Relaxed point defects in Mg5YSi (P4/nmm)

Each is one defect in a periodic cell, named by the atoms that it adds and removes. Nearby atoms may have rearranged, and its site needn't be the most stable one. Unless it was free, the lattice is the bulk crystal's, which may come from another functional.

One interstitial H atom (HMg40Si8Y8), relaxed in r2SCAN with the lattice free:
57
Lattice="8.528 0 0 8.528 8.528 0 -21.32 -21.32 16.9822" pbc="T T T"
Mg 3.198 -1.065 2.292
Mg 7.462 -1.065 2.298
Mg 3.198 3.192 2.292
Mg 7.462 3.191 2.298
Mg 5.337 1.063 2.388
Mg 9.587 1.063 2.388
Mg 5.335 5.327 2.379
Mg 9.589 5.327 2.379
Mg -3.183 -5.335 4.746
Mg 1.051 -5.335 4.746
Mg 3.198 -3.201 4.71
Mg 1.051 -1.067 4.746
Mg 5.345 -1.067 4.746
Mg 3.198 1.063 4.72
Mg -1.066 -3.201 4.759
Mg 7.462 1.063 4.788
Si 3.198 -5.27 6.589
Si 3.198 -1.131 6.589
Si -1.066 -5.343 6.668
Si 7.462 -1.058 6.668
Y -7.371 -7.465 7.341
Y -3.289 -7.465 7.341
Y 1.079 -3.201 7.306
Y 5.317 -3.201 7.306
H -5.33 -7.465 8.454
Y -1.066 -9.584 9.602
Y -5.33 -9.505 9.566
Y -5.33 -5.424 9.566
Y -1.066 -5.346 9.602
Si -7.452 -11.729 10.24
Si -3.208 -11.729 10.24
Si -3.136 -7.465 10.319
Si 1.003 -7.465 10.319
Mg -9.594 -11.729 12.148
Mg -5.33 -11.729 12.119
Mg -11.728 -13.846 12.162
Mg -7.46 -13.846 12.162
Mg -7.46 -9.611 12.162
Mg -3.2 -9.611 12.162
Mg -5.33 -7.465 12.188
Mg -1.066 -7.465 12.198
Mg -18.122 -18.13 14.529
Mg -13.858 -18.132 14.52
Mg -9.594 -13.856 14.529
Mg -5.33 -13.854 14.52
Mg -15.986 -15.993 14.615
Mg -11.73 -15.993 14.615
Mg -7.458 -11.729 14.61
Mg -3.202 -11.729 14.61
Mg -18.122 -20.257 16.944
Mg -13.858 -20.257 16.945
Mg -15.989 -18.126 16.945
Mg -11.727 -18.126 16.945
Mg -13.858 -15.993 16.946
Mg -9.594 -15.993 16.945
Mg -11.727 -13.859 16.945
Mg -7.461 -13.859 16.945
